Relaxed crystal structures

Ac2NiMnO6 (R-3), relaxed in HSE06:
{"group": "R-3", "cell": {"a": 5.55, "c": 13.507}, "sites": [["Ac", "6c", 0, 0, 0.25], ["Ni", "3a", 0, 0, 0], ["Mn", "3b", 0, 0, 0.5], ["O", "18f", 0.5232, 0.9873, 0.2472]]}

SrLaNiRuO6 (R3), relaxed in r2SCAN+U:
{"group": "R3", "cell": {"a": 5.603, "c": 13.39}, "sites": [["La", "3a", 0, 0, 0.25], ["Sr", "3a", 0, 0, 0.7507], ["Ni", "3a", 0, 0, 0.0003], ["Ru", "3a", 0, 0, 0.5005], ["O", "9b", 0.5646, 0.9894, 0.2503], ["O", "9b", 0.4518, 0.0093, 0.7521]]}

SrLaNiRuO4 (I-4m2), relaxed in r2SCAN+U:
{"group": "I-4m2", "cell": {"a": 5.664, "c": 6.837}, "sites": [["Ni", "2a", 0, 0, 0], ["Ru", "2b", 0, 0, 0.5], ["La", "2c", 0, 0.5, 0.25], ["Sr", "2d", 0, 0.5, 0.75], ["O", "8g", 0.2509, 0.2509, 0]]}

SrLaNiFeO6 (R3), relaxed in r2SCAN+U:
{"group": "R3", "cell": {"a": 5.462, "c": 13.225}, "sites": [["La", "3a", 0, 0, 0.25], ["Sr", "3a", 0, 0, 0.7504], ["Ni", "3a", 0, 0, 0.0001], ["Fe", "3a", 0, 0, 0.5001], ["O", "9b", 0.5399, 0.9935, 0.2491], ["O", "9b", 0.4705, 0.0062, 0.7516]]}

CaSmNiFeO6 (Pc), relaxed in r2SCAN+U:
{"group": "Pc", "cell": {"a": 5.316, "b": 5.417, "c": 9.224, "beta": 125.17}, "sites": [["Ca", "2a", 0, 0.2015, 0], ["Sm", "2a", 0.4776, 0.3006, 0.499], ["Ni", "2a", 0.2394, 0.2474, 0.7496], ["Fe", "2a", 0.7394, 0.247, 0.2494], ["O", "2a", 0.0657, 0.0477, 0.2902], ["O", "2a", 0.4164, 0.4549, 0.2091], ["O", "2a", 0.4977, 0.036, 0.7081], ["O", "2a", 0.5723, 0.2671, 0.0058], ["O", "2a", 0.9037, 0.2333, 0.4934], ["O", "2a", 0.986, 0.4679, 0.7917]]}

Ac2NiCrO6 (I4/m), relaxed in r2SCAN+U:
{"group": "I4/m", "cell": {"a": 5.517, "c": 8.053}, "sites": [["Ni", "2a", 0, 0, 0], ["Cr", "2b", 0, 0, 0.5], ["Ac", "4d", 0, 0.5, 0.25], ["O", "4e", 0, 0, 0.2552], ["O", "8h", 0.2279, 0.2909, 0]]}

Ac2NiMnO6 (C2/m), relaxed in r2SCAN+U:
{"group": "C2/m", "cell": {"a": 9.626, "b": 5.552, "c": 5.576, "beta": 125.38}, "sites": [["Ni", "2a", 0, 0, 0], ["Mn", "2d", 0, 0.5, 0.5], ["Ac", "4i", 0.25, 0, 0.7496], ["O", "4i", 0.2577, 0, 0.2273], ["O", "8j", 0.0155, 0.2574, 0.2737]]}

Ac2NiMnO6 (P4/mmm), relaxed in r2SCAN+U:
{"group": "P4/mmm", "cell": {"a": 5.559, "c": 3.93}, "sites": [["Ac", "2e", 0, 0.5, 0.5], ["Ni", "1a", 0, 0, 0], ["Mn", "1c", 0.5, 0.5, 0], ["O", "4j", 0.2584, 0.2584, 0], ["O", "1b", 0, 0, 0.5], ["O", "1d", 0.5, 0.5, 0.5]]}

Ac2NiMnO6 (P-3m1), relaxed in r2SCAN+U:
{"group": "P-3m1", "cell": {"a": 5.551, "c": 13.756}, "sites": [["Ac", "2c", 0, 0, 0.249], ["Ac", "2d", "1/3", "2/3", 0.0878], ["Ac", "2d", "1/3", "2/3", 0.4115], ["Ni", "1a", 0, 0, 0], ["Mn", "1b", 0, 0, 0.5], ["Mn", "2d", "1/3", "2/3", 0.8391], ["Ni", "2d", "1/3", "2/3", 0.6573], ["O", "6i", 0.5051, 0.4949, 0.2447], ["O", "6i", 0.829, 0.171, 0.0847], ["O", "6i", 0.8392, 0.1608, 0.4206]]}
